Relaxed point defects in ScOBr (Pmmn)

Each is one defect in a periodic cell, named by the atoms that it adds and removes. Nearby atoms may have rearranged, and its site needn't be the most stable one. Unless it was free, the lattice is the bulk crystal's, which may come from another functional.

One O vacancy (Br16O15Sc16, charge +1, atomic moments summing to 0.5 μB), loosely relaxed in r2SCAN+rVV10:
47
Lattice="7.0946 7.8721 0 7.0946 -7.8721 0 7.0946 0 -8.6565" pbc="T T T"
O 11.494 -4.92 -8.409
O 7.983 -0.983 -8.358
O 11.53 -0.984 -8.385
O 15.077 -0.986 -8.356
O 18.624 -0.984 -8.386
O 11.565 2.953 -8.409
O 15.076 2.952 -8.377
Sc 11.515 -2.957 -7.714
Sc 15.075 -2.873 -7.684
Sc 7.983 0.903 -7.684
Sc 11.544 0.99 -7.714
Sc 15.077 0.992 -7.713
Sc 18.612 0.989 -7.715
Sc 11.542 4.916 -7.714
Sc 15.076 4.912 -7.714
Br 9.755 -2.972 -5.754
Br 13.305 1.002 -5.753
Br 16.851 0.971 -5.754
Br 13.304 4.935 -5.755
Br 13.295 -2.954 -5.746
Br 6.204 1.015 -5.748
Br 9.765 0.985 -5.746
Br 9.759 4.886 -5.747
Br 11.568 -4.916 -2.957
Br 11.484 2.963 -2.956
Br 7.984 -4.925 -2.861
Br 4.437 -0.974 -2.902
Br 7.983 -1.013 -2.893
Br 11.53 -0.975 -2.901
Br 15.076 -0.968 -2.897
Br 7.982 2.946 -2.926
Sc 6.08 -4.92 -1.02
Sc 9.884 -4.92 -1.019
Sc 2.662 -0.979 -0.94
Sc 6.209 -0.99 -0.94
Sc 9.756 -0.99 -0.94
Sc 13.304 -0.979 -0.94
Sc 6.243 2.952 -0.947
Sc 9.72 2.951 -0.946
O 6.253 -3.008 -0.257
O 9.71 -3.007 -0.257
O 2.616 1.039 -0.256
O 6.217 0.974 -0.286
O 9.749 0.974 -0.285
O 13.35 1.039 -0.257
O 6.216 4.93 -0.285
O 9.747 4.929 -0.285

One Sc vacancy (Br16O16Sc15, charge -3), loosely relaxed in r2SCAN+rVV10:
47
Lattice="7.0946 7.8721 0 7.0946 -7.8721 0 7.0946 0 -8.6565" pbc="T T T"
O 15.073 -4.828 -8.473
O 7.981 -1.083 -8.475
O 15.074 -0.988 -8.379
O 15.074 2.95 -8.38
O 11.525 -4.907 -8.33
O 11.529 -1.001 -8.333
O 18.619 -1.002 -8.332
O 11.528 2.964 -8.334
Sc 15.072 -2.993 -7.752
Sc 15.074 4.955 -7.754
Sc 11.528 -2.953 -7.721
Sc 11.433 0.981 -7.709
Sc 15.073 0.981 -7.749
Sc 18.72 0.981 -7.711
Sc 11.525 4.917 -7.721
Br 6.19 0.975 -5.786
Br 9.754 0.985 -5.778
Br 13.334 0.976 -5.754
Br 16.826 0.989 -5.759
Br 9.743 -2.982 -5.736
Br 13.306 -2.933 -5.74
Br 9.743 4.949 -5.737
Br 13.311 4.884 -5.738
Br 7.974 -4.937 -2.946
Br 11.529 -4.861 -2.896
Br 4.431 -1.056 -2.888
Br 11.527 -1.056 -2.887
Br 7.98 -0.973 -2.875
Br 15.076 -0.966 -2.932
Br 7.985 2.933 -2.874
Br 11.524 3.011 -2.891
Sc 6.267 -4.982 -0.873
Sc 9.689 -4.981 -0.876
Sc 6.173 -0.986 -0.892
Sc 9.786 -0.987 -0.892
Sc 2.598 -0.928 -0.876
Sc 13.363 -0.928 -0.874
Sc 6.173 2.949 -0.894
Sc 9.787 2.948 -0.892
O 2.911 0.981 -0.517
O 13.05 0.981 -0.517
O 6.178 -2.933 -0.259
O 9.78 -2.933 -0.258
O 6.206 0.982 -0.281
O 9.755 0.981 -0.276
O 6.176 4.896 -0.258
O 9.783 4.895 -0.259

One Sc vacancy (Br16O16Sc15, charge -2, atomic moments summing to 0.8 μB), loosely relaxed in r2SCAN+rVV10:
47
Lattice="7.0946 7.8721 0 7.0946 -7.8721 0 7.0946 0 -8.6565" pbc="T T T"
O 15.073 -4.832 -8.465
O 7.981 -1.08 -8.466
O 15.073 -0.981 -8.374
O 15.074 2.943 -8.373
O 11.524 -4.91 -8.336
O 11.529 -0.999 -8.338
O 18.618 -1 -8.337
O 11.529 2.963 -8.337
Sc 15.072 -2.99 -7.75
Sc 11.452 0.982 -7.771
Sc 18.696 0.981 -7.77
Sc 11.527 -2.954 -7.724
Sc 15.074 0.981 -7.748
Sc 11.526 4.918 -7.724
Sc 15.075 4.952 -7.75
Br 6.299 0.977 -5.757
Br 9.662 0.981 -5.761
Br 9.75 -2.966 -5.742
Br 13.307 -2.944 -5.742
Br 13.267 0.978 -5.74
Br 16.885 0.982 -5.739
Br 9.747 4.933 -5.744
Br 13.306 4.906 -5.744
Br 7.977 -4.932 -2.934
Br 11.537 -4.881 -2.887
Br 4.445 -1.045 -2.886
Br 7.978 -0.974 -2.875
Br 11.515 -1.046 -2.885
Br 15.072 -0.965 -2.938
Br 7.982 2.942 -2.875
Br 11.516 2.993 -2.886
Sc 6.274 -4.974 -0.881
Sc 9.684 -4.973 -0.882
Sc 6.18 -0.997 -0.9
Sc 9.778 -0.996 -0.899
Sc 2.59 -0.937 -0.885
Sc 13.37 -0.936 -0.881
Sc 6.18 2.958 -0.899
Sc 9.779 2.959 -0.9
O 2.887 0.981 -0.479
O 13.071 0.981 -0.477
O 6.178 -2.934 -0.266
O 9.779 -2.934 -0.265
O 6.202 0.981 -0.26
O 9.757 0.982 -0.259
O 6.179 4.897 -0.265
O 9.781 4.897 -0.266

One interstitial O atom (Br16O17Sc16, charge -2), relaxed in r2SCAN+rVV10:
49
Lattice="7.0946 7.8721 0 7.0946 -7.8721 0 7.0946 0 -8.6565" pbc="T T T"
O 11.515 -4.865 -8.351
O 14.911 -4.812 -8.381
O 7.999 -0.925 -8.389
O 11.509 -0.925 -8.392
O 15.085 3.008 -8.352
O 11.693 3.059 -8.379
O 15.055 -0.938 -8.289
O 18.644 -0.937 -8.287
Sc 11.489 -2.866 -7.681
Sc 15.038 1.046 -7.676
Sc 18.659 1.047 -7.673
Sc 15.111 5.006 -7.679
Sc 15.036 -2.915 -7.639
Sc 8.189 1.1 -7.584
Sc 11.32 1.101 -7.582
Sc 11.568 4.958 -7.636
O 9.755 2.226 -7.144
Br 9.753 -3.733 -5.805
Br 9.758 -0.35 -5.821
Br 13.229 -2.741 -5.678
Br 16.849 0.694 -5.717
Br 6.265 1.2 -5.689
Br 13.242 1.211 -5.691
Br 13.374 5.13 -5.671
Br 9.754 5.007 -5.647
Br 4.483 -0.992 -2.912
Br 15.03 -1.018 -2.908
Br 8.017 2.965 -2.896
Br 11.489 2.986 -2.894
Br 8.005 -4.863 -2.799
Br 11.499 -4.842 -2.795
Br 7.994 -0.971 -2.777
Br 11.514 -0.945 -2.783
Sc 2.661 -0.959 -0.986
Sc 6.18 -4.868 -0.89
Sc 6.232 3.005 -0.894
Sc 9.753 2.989 -0.868
Sc 9.756 -0.953 -0.795
Sc 6.166 -0.901 -0.84
Sc 13.342 -0.9 -0.839
Sc 9.754 -4.906 -0.633
O 2.658 0.941 -0.541
O 6.154 -2.875 -0.199
O 6.246 1.043 -0.245
O 9.755 1.03 -0.201
O 13.267 1.043 -0.236
O 6.259 4.997 -0.198
O 9.753 4.958 -0.238
O 9.756 -2.887 -0.11

One interstitial O atom (Br16O17Sc16, charge -1, atomic moments summing to 0.8 μB), loosely relaxed in r2SCAN+rVV10:
49
Lattice="7.0946 7.8721 0 7.0946 -7.8721 0 7.0946 0 -8.6565" pbc="T T T"
O 15.075 -4.84 -8.379
O 7.984 -0.907 -8.394
O 11.525 -0.91 -8.394
O 11.528 3.032 -8.378
O 11.535 -4.848 -8.343
O 15.069 -0.916 -8.303
O 18.629 -0.915 -8.304
O 15.067 3.025 -8.342
Sc 11.511 -2.864 -7.68
Sc 15.071 -2.896 -7.679
Sc 15.049 1.058 -7.663
Sc 18.647 1.059 -7.662
Sc 11.532 4.977 -7.68
Sc 15.092 5.012 -7.679
Sc 8.15 1.086 -7.599
Sc 11.36 1.085 -7.597
O 9.755 1.825 -6.578
Br 9.755 -3.715 -5.807
Br 9.759 -0.469 -5.81
Br 13.268 -2.735 -5.689
Br 16.849 0.641 -5.712
Br 6.258 1.201 -5.688
Br 13.253 1.207 -5.687
Br 9.756 4.872 -5.712
Br 13.334 5.145 -5.691
Br 7.955 -4.857 -2.887
Br 11.551 -4.835 -2.889
Br 4.469 -0.953 -2.897
Br 15.037 -0.97 -2.9
Br 7.991 2.992 -2.858
Br 11.516 3.009 -2.858
Br 7.984 -0.945 -2.821
Br 11.521 -0.924 -2.823
Sc 2.661 -0.917 -0.952
Sc 6.209 -4.871 -0.87
Sc 9.755 -4.847 -0.92
Sc 6.186 -0.893 -0.851
Sc 13.323 -0.89 -0.851
Sc 6.203 3.002 -0.87
Sc 9.753 3.018 -0.863
Sc 9.754 -0.904 -0.836
O 2.661 1.036 -0.418
O 6.195 -2.887 -0.205
O 9.754 -2.872 -0.22
O 6.23 1.058 -0.224
O 9.754 1.064 -0.197
O 13.278 1.059 -0.222
O 6.219 4.987 -0.206
O 9.754 4.995 -0.224

One interstitial Br atom (Br17O16Sc16, charge +1), loosely relaxed in r2SCAN+rVV10:
49
Lattice="7.0946 7.8721 0 7.0946 -7.8721 0 7.0946 0 -8.6565" pbc="T T T"
O 7.963 -0.994 -8.361
O 15.06 -0.972 -8.381
O 15.058 2.936 -8.421
O 11.509 -4.919 -8.344
O 15.057 -4.917 -8.35
O 11.505 -0.987 -8.33
O 18.613 -0.987 -8.326
O 11.512 2.95 -8.337
Sc 11.503 -2.956 -7.666
Sc 15.059 -2.946 -7.697
Sc 7.964 0.981 -7.7
Sc 11.508 0.984 -7.652
Sc 15.057 0.984 -7.67
Sc 18.607 0.986 -7.661
Sc 11.52 4.917 -7.668
Sc 15.058 4.906 -7.7
Br 9.727 -3.183 -5.719
Br 13.284 -2.707 -5.727
Br 9.737 0.729 -5.728
Br 16.83 0.804 -5.698
Br 6.193 1.184 -5.726
Br 13.294 1.176 -5.693
Br 9.741 4.765 -5.722
Br 13.295 5.068 -5.714
Br 7.96 -4.923 -2.876
Br 11.54 -4.944 -2.875
Br 7.983 -1.293 -2.909
Br 4.433 -0.956 -2.861
Br 11.5 -0.965 -2.86
Br 15.054 -0.917 -2.898
Br 7.98 1.442 -2.877
Br 11.477 2.935 -2.881
Br 7.954 3.896 -2.904
Sc 6.192 -4.923 -0.897
Sc 9.734 -4.918 -0.894
Sc 2.656 -0.976 -0.878
Sc 6.151 -0.992 -0.853
Sc 9.779 -0.986 -0.851
Sc 13.273 -0.983 -0.878
Sc 6.141 2.936 -0.865
Sc 9.783 2.944 -0.866
O 6.183 -2.958 -0.232
O 9.745 -2.948 -0.232
O 2.643 0.992 -0.236
O 6.158 0.969 -0.182
O 9.766 0.982 -0.186
O 13.284 0.981 -0.24
O 6.178 4.911 -0.23
O 9.749 4.924 -0.23

One interstitial Br atom (Br17O16Sc16, charge -1), relaxed in r2SCAN+rVV10:
49
Lattice="7.0946 7.8721 0 7.0946 -7.8721 0 7.0946 0 -8.6565" pbc="T T T"
O 15.028 -4.92 -8.52
O 11.58 2.952 -8.529
O 11.527 -4.919 -8.393
O 7.968 -0.977 -8.418
O 11.545 -0.976 -8.415
O 15.065 -0.99 -8.414
O 18.636 -0.99 -8.413
O 15.081 2.954 -8.394
Sc 15.134 -2.986 -7.698
Sc 11.534 -2.942 -7.719
Sc 8.036 1.018 -7.701
Sc 11.472 1.021 -7.699
Sc 15.073 0.978 -7.722
Sc 18.625 0.978 -7.72
Sc 11.474 4.884 -7.699
Sc 15.076 4.929 -7.72
Br 9.777 2.939 -6.21
Br 16.848 -1.837 -5.916
Br 9.749 -0.15 -5.925
Br 9.757 -3.352 -5.779
Br 16.849 1.355 -5.776
Br 13.339 -2.971 -5.741
Br 6.24 1.001 -5.743
Br 13.269 1.006 -5.744
Br 13.272 4.905 -5.742
Br 7.962 -4.915 -2.956
Br 11.546 -4.914 -2.96
Br 4.441 -0.952 -2.907
Br 7.979 -1.011 -2.906
Br 11.533 -1.009 -2.907
Br 15.073 -0.95 -2.906
Br 8.011 2.961 -2.922
Br 11.503 2.961 -2.919
Sc 9.756 -4.92 -0.989
Sc 6.222 2.953 -0.951
Sc 6.196 -4.92 -0.947
Sc 2.663 -0.976 -0.928
Sc 6.209 -0.983 -0.911
Sc 9.756 -0.99 -0.928
Sc 13.302 -0.984 -0.911
Sc 9.757 2.954 -0.911
O 6.207 -2.953 -0.254
O 9.756 -2.967 -0.304
O 2.66 1 -0.305
O 6.213 0.988 -0.257
O 9.756 0.975 -0.275
O 13.298 0.987 -0.255
O 6.213 4.919 -0.255
O 9.757 4.932 -0.272

One interstitial Sc atom (Br16O16Sc17, charge +3), relaxed in r2SCAN+rVV10:
49
Lattice="7.0946 7.8721 0 7.0946 -7.8721 0 7.0946 0 -8.6565" pbc="T T T"
O 7.984 -1.059 -8.464
O 15.077 -0.91 -8.464
O 15.078 2.951 -8.491
O 11.521 -4.92 -8.352
O 11.531 -0.983 -8.421
O 18.627 -0.982 -8.421
O 11.541 2.954 -8.352
Sc 15.075 -2.785 -7.807
Sc 7.985 0.814 -7.803
Sc 15.078 1.016 -7.759
Sc 15.077 4.886 -7.762
O 15.08 -4.92 -7.72
Sc 11.481 -2.925 -7.747
Sc 11.581 0.959 -7.746
Sc 18.577 0.958 -7.743
Sc 11.579 4.949 -7.746
Br 9.76 -2.921 -5.776
Br 13.301 0.946 -5.773
Br 16.857 0.949 -5.772
Br 13.299 4.953 -5.775
Br 13.329 -2.922 -5.65
Br 6.235 0.956 -5.646
Br 9.739 0.958 -5.647
Sc 7.987 2.951 -5.611
Br 9.732 4.953 -5.648
Br 4.434 -1.009 -2.973
Br 7.983 -0.99 -2.964
Br 11.529 -1.01 -2.972
Br 15.077 -0.929 -2.963
Br 7.985 2.985 -2.963
Br 11.494 -4.94 -2.903
Br 11.563 2.926 -2.905
Br 7.983 -4.894 -2.727
Sc 2.679 -1 -1.018
Sc 6.194 -0.968 -1.019
Sc 9.772 -0.97 -1.017
Sc 13.289 -0.998 -1.019
Sc 6.138 -4.922 -0.894
Sc 9.827 -4.92 -0.891
Sc 6.152 2.952 -0.942
Sc 9.815 2.951 -0.941
O 6.241 -2.955 -0.253
O 6.18 0.989 -0.315
O 9.787 0.988 -0.313
O 6.18 4.916 -0.317
O 9.786 4.915 -0.317
O 9.724 -2.954 -0.248
O 2.63 0.988 -0.249
O 13.34 0.988 -0.249

One interstitial Sc atom (Br16O16Sc17, charge +2, atomic moments summing to 0.8 μB), relaxed in r2SCAN+rVV10:
49
Lattice="7.0946 7.8721 0 7.0946 -7.8721 0 7.0946 0 -8.6565" pbc="T T T"
O 7.984 -1.059 -8.457
O 15.077 -0.91 -8.454
O 15.078 2.953 -8.474
O 11.531 -0.983 -8.407
O 18.626 -0.983 -8.407
O 11.538 -4.92 -8.348
O 11.524 2.953 -8.346
O 15.078 -4.922 -7.973
Sc 15.077 -2.827 -7.788
Sc 7.984 0.857 -7.79
Sc 15.078 1.012 -7.757
Sc 15.078 4.893 -7.759
Sc 11.497 -2.929 -7.744
Sc 11.566 0.963 -7.743
Sc 18.591 0.962 -7.742
Sc 11.566 4.944 -7.743
Br 9.756 -2.936 -5.772
Br 13.306 0.971 -5.77
Br 16.852 0.973 -5.769
Br 13.307 4.935 -5.771
Br 13.306 -2.875 -5.661
Br 6.216 0.912 -5.662
Br 9.754 0.91 -5.662
Sc 7.985 2.96 -5.653
Br 9.756 4.999 -5.66
Br 4.436 -1.001 -2.957
Br 7.983 -1.002 -2.956
Br 11.527 -1.004 -2.956
Br 15.077 -0.94 -2.956
Br 11.485 -4.934 -2.887
Br 11.575 2.937 -2.888
Br 7.982 2.962 -2.941
Br 7.982 -4.903 -2.771
Sc 2.673 -0.999 -0.996
Sc 6.201 -0.97 -0.996
Sc 9.765 -0.97 -0.994
Sc 13.295 -0.998 -0.996
Sc 6.192 -4.92 -0.866
Sc 9.775 -4.92 -0.864
Sc 6.154 2.952 -0.938
Sc 9.812 2.952 -0.939
O 6.227 -2.941 -0.258
O 9.74 -2.941 -0.255
O 2.645 0.973 -0.257
O 6.179 0.992 -0.306
O 9.788 0.992 -0.306
O 13.323 0.974 -0.257
O 6.178 4.913 -0.308
O 9.788 4.913 -0.308

O in place of one Sc atom (Br16O17Sc15, charge -1), loosely relaxed in r2SCAN+rVV10:
48
Lattice="7.0946 7.8721 0 7.0946 -7.8721 0 7.0946 0 -8.6565" pbc="T T T"
O 15.085 -4.815 -8.514
O 7.987 -1.079 -8.489
O 11.516 -4.907 -8.369
O 11.543 -0.997 -8.381
O 15.077 -0.969 -8.408
O 18.613 -0.996 -8.361
O 15.078 2.938 -8.411
O 11.546 2.963 -8.38
Sc 11.522 0.984 -7.853
Sc 11.528 -2.952 -7.763
Sc 15.08 -2.983 -7.784
Sc 15.077 0.984 -7.767
Sc 18.632 0.986 -7.838
Sc 11.531 4.915 -7.76
Sc 15.077 4.948 -7.781
O 7.995 1.155 -6.575
Br 13.309 -3.044 -5.772
Br 9.751 -2.91 -5.768
Br 13.206 0.965 -5.76
Br 16.945 0.99 -5.754
Br 9.751 4.863 -5.772
Br 13.309 4.932 -5.767
Br 6.424 0.904 -5.611
Br 9.573 0.955 -5.602
Br 7.977 -4.972 -2.976
Br 15.072 -0.97 -2.965
Br 11.544 -4.869 -2.937
Br 7.993 -1.092 -2.929
Br 4.457 -0.961 -2.946
Br 11.514 -0.973 -2.932
Br 7.987 2.971 -2.936
Br 11.524 3.001 -2.929
Sc 6.282 -4.978 -0.916
Sc 9.691 -4.974 -0.93
Sc 6.192 -1.01 -0.946
Sc 9.78 -1.006 -0.938
Sc 2.587 -0.927 -0.919
Sc 13.379 -0.921 -0.905
Sc 6.192 2.979 -0.949
Sc 9.779 2.977 -0.943
O 2.857 0.987 -0.427
O 13.115 0.988 -0.4
O 6.181 -2.939 -0.305
O 9.788 -2.937 -0.307
O 6.209 0.984 -0.311
O 9.761 0.985 -0.3
O 6.183 4.909 -0.305
O 9.782 4.907 -0.308

O in place of one Sc atom (Br16O17Sc15, charge -3), loosely relaxed in r2SCAN+rVV10:
48
Lattice="7.0946 7.8721 0 7.0946 -7.8721 0 7.0946 0 -8.6565" pbc="T T T"
O 15.045 -4.811 -8.548
O 7.963 -1.059 -8.498
O 11.48 -4.896 -8.363
O 15.033 -0.977 -8.375
O 11.507 2.994 -8.407
O 15.043 2.97 -8.427
O 11.477 -0.982 -8.345
O 18.586 -0.984 -8.33
Sc 15.038 -2.997 -7.773
Sc 11.484 -2.944 -7.75
Sc 11.34 1.022 -7.773
Sc 15.031 1.006 -7.787
Sc 11.499 4.922 -7.751
Sc 15.043 4.963 -7.79
Sc 18.681 1.006 -7.728
O 9.622 1.166 -6.797
Br 6.214 1.121 -5.878
Br 9.701 -3.199 -5.78
Br 13.267 -2.762 -5.762
Br 16.774 0.808 -5.779
Br 13.276 1.241 -5.82
Br 13.276 5.076 -5.772
Br 9.71 4.704 -5.75
Br 9.949 0.46 -5.16
Br 7.927 -4.973 -3.004
Br 11.516 -4.788 -2.953
Br 15.016 -1.007 -2.963
Br 7.94 -1.13 -2.853
Br 11.479 -1.117 -2.873
Br 4.419 -1.045 -2.92
Br 7.965 2.897 -2.921
Br 11.493 3.07 -2.92
Sc 9.664 -4.948 -0.957
Sc 6.23 -4.967 -0.914
Sc 6.126 -0.973 -0.898
Sc 9.741 -0.975 -0.872
Sc 2.568 -0.906 -0.925
Sc 13.339 -0.911 -0.872
Sc 6.144 2.96 -0.946
Sc 9.75 2.965 -0.926
O 2.936 1.013 -0.715
O 12.992 0.997 -0.553
O 6.134 -2.929 -0.268
O 9.745 -2.913 -0.266
O 6.203 0.995 -0.348
O 9.71 1 -0.303
O 6.156 4.913 -0.286
O 9.747 4.913 -0.299

O in place of one Sc atom (Br16O17Sc15, charge -5), loosely relaxed in r2SCAN+rVV10:
48
Lattice="7.0946 7.8721 0 7.0946 -7.8721 0 7.0946 0 -8.6565" pbc="T T T"
O 15.172 -4.759 -8.524
O 8.076 -1.145 -8.528
O 13.662 -6.886 -8.378
O 15.109 -0.957 -8.372
O 15.111 2.924 -8.373
O 11.574 -0.993 -8.328
O 11.572 2.955 -8.325
O 11.632 -4.906 -8.172
O 18.727 -0.999 -8.18
Sc 15.153 -2.947 -7.83
Sc 15.151 4.916 -7.835
Sc 11.612 -2.946 -7.738
Sc 11.448 0.98 -7.729
Sc 15.062 0.984 -7.665
Sc 11.614 4.911 -7.741
Sc 18.844 0.984 -7.605
Br 9.816 -3.005 -5.762
Br 13.407 -2.871 -5.76
Br 9.754 0.929 -5.804
Br 9.809 4.882 -5.766
Br 13.414 4.93 -5.764
Br 16.806 0.922 -5.67
Br 13.276 1.044 -5.703
Br 6.108 1.022 -5.437
Br 8.002 -5.02 -2.905
Br 11.589 -4.992 -2.856
Br 11.625 -1.527 -2.877
Br 4.503 -0.894 -2.866
Br 15.082 -0.883 -2.899
Br 11.625 3.503 -2.872
Br 8.113 -0.922 -2.822
Br 8.121 2.888 -2.817
O 11.835 0.988 -1.244
Sc 9.753 -4.951 -0.876
Sc 2.657 -0.954 -0.879
Sc 6.251 -0.992 -0.876
Sc 10.039 -0.811 -0.884
Sc 10.045 2.781 -0.882
Sc 6.251 2.952 -0.875
Sc 6.237 -5.255 -0.799
Sc 13.332 -0.642 -0.8
O 2.932 0.983 -0.51
O 6.228 -2.933 -0.272
O 9.892 -2.852 -0.291
O 9.893 4.822 -0.289
O 6.228 4.892 -0.276
O 6.221 0.98 -0.238
O 9.711 0.986 -0.004

O in place of one Sc atom (Br16O17Sc15, charge -2, atomic moments summing to 0.8 μB), loosely relaxed in r2SCAN+rVV10:
48
Lattice="7.0946 7.8721 0 7.0946 -7.8721 0 7.0946 0 -8.6565" pbc="T T T"
O 15.024 -4.815 -8.54
O 7.949 -1.071 -8.49
O 11.474 -4.897 -8.38
O 15.025 -0.973 -8.395
O 18.574 -0.996 -8.358
O 11.504 2.989 -8.427
O 15.036 2.956 -8.44
O 11.479 -0.977 -8.343
Sc 11.488 -2.953 -7.759
Sc 15.025 -2.994 -7.773
Sc 11.438 1.031 -7.834
Sc 15.039 1.003 -7.784
Sc 18.675 0.996 -7.761
Sc 11.491 4.923 -7.757
Sc 15.022 4.945 -7.789
O 9.902 1.495 -6.374
Br 6.299 1.058 -5.976
Br 9.688 -3.078 -5.766
Br 13.253 -2.811 -5.776
Br 16.793 0.898 -5.804
Br 13.251 1.185 -5.811
Br 9.708 4.794 -5.775
Br 13.263 5.028 -5.785
Br 10.01 0.358 -5.053
Br 11.509 -4.955 -2.962
Br 7.935 -4.932 -2.992
Br 15.019 -0.959 -2.968
Br 11.458 3.031 -2.959
Br 11.445 -1.224 -2.907
Br 7.926 -1.083 -2.887
Br 4.407 -1.032 -2.917
Br 7.949 2.919 -2.945
Sc 9.643 -4.957 -0.953
Sc 6.148 2.97 -0.98
Sc 6.222 -4.971 -0.944
Sc 6.129 -0.986 -0.92
Sc 9.722 -0.987 -0.888
Sc 2.555 -0.922 -0.925
Sc 13.341 -0.916 -0.9
Sc 9.738 2.961 -0.941
O 12.961 0.99 -0.605
O 2.853 0.999 -0.525
O 6.125 -2.93 -0.292
O 9.728 -2.931 -0.277
O 6.172 0.995 -0.334
O 9.697 0.991 -0.321
O 6.15 4.907 -0.308
O 9.738 4.913 -0.297

O in place of one Sc atom (Br16O17Sc15, charge -4, atomic moments summing to 0.9 μB), loosely relaxed in r2SCAN+rVV10:
48
Lattice="7.0946 7.8721 0 7.0946 -7.8721 0 7.0946 0 -8.6565" pbc="T T T"
O 15.181 -4.796 -8.463
O 8.087 -1.109 -8.464
O 15.124 -0.982 -8.379
O 15.122 2.952 -8.38
O 13.587 -6.888 -8.274
O 11.569 -4.922 -8.266
O 11.596 -1.005 -8.309
O 18.666 -0.982 -8.267
O 11.595 2.971 -8.305
Sc 15.136 -2.981 -7.764
Sc 15.135 4.95 -7.763
Sc 11.601 -2.967 -7.716
Sc 11.482 0.981 -7.708
Sc 15.109 0.985 -7.747
Sc 11.599 4.934 -7.716
Sc 18.778 0.985 -7.634
Br 9.798 0.954 -5.822
Br 9.807 -3.028 -5.73
Br 13.384 -2.924 -5.724
Br 16.812 0.95 -5.725
Br 13.346 1.015 -5.735
Br 9.804 4.944 -5.725
Br 13.381 4.936 -5.722
Br 6.057 1.001 -5.478
Br 8.014 -4.965 -2.896
Br 11.581 -4.961 -2.866
Br 11.554 -1.398 -2.861
Br 8.037 -0.973 -2.862
Br 4.489 -0.938 -2.869
Br 15.111 -0.931 -2.899
Br 8.036 2.94 -2.864
Br 11.55 3.367 -2.861
O 12.429 0.986 -1.301
Sc 9.762 -4.968 -0.858
Sc 6.232 -1.006 -0.874
Sc 9.882 -0.958 -0.883
Sc 2.666 -0.937 -0.861
Sc 9.88 2.93 -0.883
Sc 6.229 2.972 -0.874
Sc 6.305 -5.145 -0.792
Sc 13.401 -0.758 -0.79
O 2.964 0.983 -0.492
O 9.858 -2.911 -0.251
O 6.252 0.983 -0.269
O 9.858 4.881 -0.25
O 6.234 -2.961 -0.249
O 9.762 0.986 -0.23
O 6.233 4.927 -0.248

Br in place of one O atom (Br17O15Sc16, charge +1), loosely relaxed in r2SCAN+rVV10:
48
Lattice="7.0946 7.8721 0 7.0946 -7.8721 0 7.0946 0 -8.6565" pbc="T T T"
O 11.532 -0.984 -8.481
O 18.625 -0.984 -8.483
O 15.079 -0.797 -8.515
O 15.079 2.953 -8.543
O 15.078 6.704 -8.519
O 11.551 -4.92 -8.375
O 11.511 2.954 -8.378
Sc 11.529 0.955 -7.751
Sc 15.079 1.091 -7.788
Sc 15.078 4.816 -7.79
Sc 11.535 -2.922 -7.749
Sc 18.627 0.952 -7.749
Sc 11.531 4.952 -7.749
Sc 15.081 -2.479 -7.565
Sc 7.982 0.513 -7.569
Br 15.078 -4.92 -7.165
Br 9.737 -3.129 -5.817
Br 13.327 1.163 -5.811
Br 16.826 1.151 -5.81
Br 13.334 4.758 -5.808
Br 13.205 -2.454 -5.72
Br 6.111 0.492 -5.718
Br 9.867 0.479 -5.721
Br 9.868 5.408 -5.718
Br 7.98 -1.103 -2.969
Br 4.435 -0.978 -2.963
Br 11.53 -0.977 -2.965
Br 15.076 -0.875 -2.973
Br 7.983 2.944 -3.023
Br 11.596 2.96 -2.957
Br 11.469 -4.909 -2.939
Br 7.978 -4.932 -2.727
Sc 2.682 -1.008 -1.03
Sc 6.193 -0.958 -1.029
Sc 9.775 -0.96 -1.033
Sc 13.286 -1.006 -1.033
Sc 6.183 2.954 -1.038
Sc 9.787 2.951 -1.038
Sc 6.133 -4.919 -0.884
Sc 9.832 -4.918 -0.885
O 6.162 1.01 -0.351
O 9.806 1.007 -0.351
O 6.161 4.899 -0.353
O 9.807 4.896 -0.35
O 6.299 -2.929 -0.228
O 9.673 -2.93 -0.23
O 2.577 0.963 -0.229
O 13.39 0.964 -0.231

Br in place of one Sc atom (Br17O16Sc15, charge -2), relaxed in r2SCAN+rVV10:
48
Lattice="7.0946 7.8721 0 7.0946 -7.8721 0 7.0946 0 -8.6565" pbc="T T T"
O 15.087 -4.825 -8.494
O 7.99 -1.087 -8.494
O 15.079 -0.998 -8.471
O 15.077 2.961 -8.469
O 11.493 -4.904 -8.386
O 11.574 -1.008 -8.397
O 18.587 -1.006 -8.389
O 11.574 2.97 -8.399
Sc 11.583 0.981 -7.878
Sc 15.075 0.981 -7.902
Sc 18.574 0.98 -7.859
Sc 11.534 -2.955 -7.763
Sc 15.083 -2.986 -7.785
Sc 11.533 4.916 -7.766
Sc 15.08 4.947 -7.783
Br 13.314 -2.971 -5.774
Br 9.755 -2.918 -5.771
Br 7.97 0.996 -5.834
Br 13.455 0.975 -5.845
Br 16.687 0.984 -5.835
Br 9.757 4.904 -5.775
Br 13.31 4.943 -5.773
Br 10.444 1.001 -5.567
Br 5.502 0.991 -5.537
Br 7.981 -4.974 -2.954
Br 7.988 -1.097 -2.96
Br 15.078 -0.905 -2.958
Br 7.99 3.083 -2.958
Br 11.498 -4.792 -2.924
Br 4.405 -1.114 -2.924
Br 11.567 -1.067 -2.917
Br 11.567 3.025 -2.914
Sc 6.194 -1.04 -0.986
Sc 9.781 -1.033 -0.983
Sc 6.192 3.002 -0.988
Sc 9.781 2.997 -0.978
Sc 6.28 -4.99 -0.89
Sc 9.694 -4.985 -0.903
Sc 2.598 -0.925 -0.903
Sc 13.375 -0.919 -0.893
O 2.906 0.981 -0.457
O 6.229 0.982 -0.431
O 9.74 0.982 -0.417
O 13.075 0.981 -0.42
O 6.187 -2.956 -0.298
O 9.787 -2.951 -0.302
O 6.185 4.919 -0.3
O 9.788 4.915 -0.298
